Relaxed structures: Fm-3m CsF(100) on I-42m Cu2HgSiTe4(001)

2 cells of CsF(100) on 1 of Cu2HgSiTe4(001), with [010] along [100]; the film is strained by +2.9% and +2.9% in the plane and −1.0% along its normal. The learned potential PET-MAD placed the film on the substrate, for up to three pairs of terminations. DFT then relaxed up to 6 Å on each side of the interface, with the rest of the substrate held and the rest of the film rigid, and the same atoms of each slab alone.

The interface (14 Cs, 8 Cu, 14 F, 4 Hg, 4 Si and 16 Te atoms), relaxed in r2SCAN+rVV10:
60
Lattice="6.1213 0 0 0 6.1213 0 0 0 56" pbc="T T F"
Cu 3.059 0.046 7.026
Te 4.968 1.529 7.054
Te 1.196 4.625 7.054
Hg 3.053 3.045 8.552
Si 6.12 6.12 8.717
Te 1.426 1.411 10.278
Te 4.687 4.707 10.27
Cu 3.061 0 11.623
Cu 0 3.061 11.623
Te 4.463 1.659 12.974
Te 1.659 4.463 12.974
Hg 0 0 14.571
Si 3.061 3.061 14.571
Te 1.659 1.659 16.169
Te 4.463 4.463 16.169
Cu 3.061 0 17.52
Cu 0 3.061 17.52
Te 4.719 1.402 18.87
Te 1.402 4.719 18.87
Si 0 0 20.468
Hg 3.061 3.061 20.468
Te 1.402 1.402 22.066
Te 4.719 4.719 22.066
Cu 3.061 0 23.416
Cu 0 3.061 23.416
Te 4.478 1.647 24.765
Te 1.648 4.467 24.765
Si 3.06 3.052 26.34
Hg 6.112 6.108 26.397
Te 1.781 1.568 27.955
Te 4.341 4.523 27.966
Cu 6.116 3.034 28.887
F 0.002 3.008 30.942
Cs 0.024 6.067 31.121
Cs 3.073 3.004 31.259
F 3.07 6.077 31.464
Cs 0.021 2.961 34.131
F 0.02 6.021 34.122
F 3.076 2.968 34.203
Cs 3.085 6.026 34.216
F 0.028 2.948 37.114
Cs 3.088 2.948 37.114
Cs 0.028 6.009 37.114
F 3.088 6.009 37.114
Cs 0.028 2.948 40.059
F 3.088 2.948 40.059
F 0.028 6.009 40.059
Cs 3.088 6.009 40.059
F 0.028 2.948 43.005
Cs 3.088 2.948 43.005
Cs 0.028 6.009 43.005
F 3.088 6.009 43.005
F 3.078 2.949 46.011
Cs 0.037 2.957 45.959
F 0.018 6.01 46.011
Cs 3.098 6.017 45.959
F 0.022 2.945 48.833
F 3.083 6.006 48.833
Cs 3.087 2.948 48.925
Cs 0.026 6.009 48.925

The strained slab of Fm-3m CsF(100) alone (14 Cs and 14 F atoms), relaxed in r2SCAN+rVV10:
28
Lattice="6.1213 0 0 0 6.1213 0 0 0 32" pbc="T T F"
Cs 3.088 2.923 7.128
Cs 0.038 5.99 7.124
F 0.023 2.927 7.215
F 3.081 5.982 7.223
F 3.102 2.941 10.034
F 0.038 6.004 10.037
Cs 0.054 2.947 10.1
Cs 3.115 5.995 10.106
F 0.035 2.93 13.065
Cs 3.095 2.93 13.065
Cs 0.035 5.991 13.065
F 3.095 5.991 13.065
Cs 0.035 2.93 16.011
F 3.095 2.93 16.011
F 0.035 5.991 16.011
Cs 3.095 5.991 16.011
F 0.035 2.93 18.956
Cs 3.095 2.93 18.956
Cs 0.035 5.991 18.956
F 3.095 5.991 18.956
Cs 0.044 2.939 21.91
Cs 3.105 6 21.91
F 3.085 2.931 21.962
F 0.025 5.992 21.962
F 0.03 2.928 24.784
F 3.09 5.988 24.784
Cs 3.094 2.93 24.876
Cs 0.034 5.991 24.876
